Relaxed surfaces of Ti3SnO (Cmcm)

Miller indices refer to the conventional cell with roughly a = 3.2 Å, b = 11.2 Å, c = 8.4 Å. A slab's termination, or an adsorbate's site, needn't be the most stable one. Unless it was free, the lattice is the bulk crystal's, which may come from another functional.

A (130) slab (10 O, 10 Sn and 30 Ti atoms), relaxed in r2SCAN:
50
Lattice="7.3011 0 0 0 8.466 0 0 0 25.3878" pbc="T T F"
Sn 2.375 6.35 7.075
Ti 0.13 4.677 7.827
Ti 0.13 8.022 7.827
O 5.443 0.025 7.867
Sn 1.295 2.117 7.885
O 5.443 4.208 7.867
Ti 5.099 6.35 7.895
Ti 3.449 0.32 8.235
Ti 3.449 3.913 8.235
Ti 5.744 2.117 8.304
Sn 0.182 6.35 9.929
Ti 5.301 4.522 10
Ti 2.966 6.35 9.97
Ti 5.301 8.177 10
O 3.248 0.013 10.268
O 3.248 4.22 10.268
Ti 1.212 0.416 10.433
Ti 1.212 3.817 10.433
Ti 3.555 2.117 10.468
Sn 6.391 2.117 10.936
Sn 5.473 6.35 12.179
Ti 3.274 4.522 12.311
Ti 3.274 8.177 12.311
Ti 1.051 6.35 12.605
O 1.268 0 12.694
O 1.268 4.233 12.694
Ti 1.485 2.117 12.783
Ti 6.564 0.289 13.077
Ti 6.564 3.944 13.077
Sn 4.364 2.117 13.209
Sn 3.446 6.35 14.452
Ti 6.282 6.35 14.92
Ti 1.324 4.649 14.955
Ti 1.324 8.05 14.955
O 6.589 4.246 15.12
O 6.589 8.453 15.12
Ti 4.537 0.289 15.387
Ti 6.871 2.117 15.417
Ti 4.537 3.944 15.387
Sn 2.355 2.117 15.459
Ti 4.093 6.35 17.084
Ti 6.388 4.553 17.153
Ti 6.388 8.146 17.153
Ti 4.739 2.117 17.493
O 4.395 4.258 17.521
Sn 1.241 6.35 17.503
O 4.395 8.441 17.521
Ti 2.407 0.444 17.561
Ti 2.407 3.789 17.561
Sn 0.162 2.117 18.313

A (131) slab (10 O, 10 Sn and 30 Ti atoms), relaxed in r2SCAN with the first 20 atoms held:
50
Lattice="7.3011 0 0 2.011 8.7987 0 0 0 25.8563" pbc="T T F"
Ti 7.332 7.288 10.789
O 5.29 7.493 11.188
Ti 3.248 7.698 11.588
Ti 3.523 0.675 11.962
Ti 5.321 3.152 12.109
Sn 6.369 0.581 12.295
O 3.279 2.767 12.342
Sn 7.49 4.954 12.388
Ti 1.237 2.383 12.574
Ti 3.035 4.86 12.721
Ti 5.321 6.635 13.095
O 3.279 6.84 13.495
Ti 8.538 7.046 13.894
Ti 1.512 0.022 14.268
Ti 3.31 2.499 14.415
O 1.268 2.114 14.648
Sn 6.369 8.727 14.601
Sn 5.479 4.301 14.694
Ti 6.527 1.73 14.88
Ti 1.024 4.207 15.027
Sn 3.369 1.961 7.42
Sn 4.31 6.381 7.504
Ti 0.5 2.179 7.685
O 7.403 4.161 7.666
Ti 2.173 4.486 7.697
Ti 5.368 3.814 8.087
Ti 7.055 6.111 8.292
Ti 2.054 7.853 8.588
O 7.355 8.076 8.81
Ti 5.338 8.378 9.224
Ti 5.567 1.261 9.445
Ti 7.363 3.732 9.841
Sn 1.153 1.159 10.041
O 5.294 3.392 10.076
Sn 2.21 5.611 10.134
Ti 3.234 3.016 10.165
Ti 5.016 5.532 10.358
Ti 3.379 5.963 15.546
O 8.598 6.196 15.794
Ti 6.484 6.489 16.265
Ti 8.89 8.19 16.466
Ti 1.178 1.895 16.681
Ti 4.594 0.996 17.027
O 6.54 1.403 17.043
Ti 6.209 3.47 17.138
Sn 4.267 8.196 17.205
Sn 3.334 3.43 17.469
Ti 8.442 5.159 17.526
O 6.53 5.275 18.019
Ti 4.656 5.702 18.113
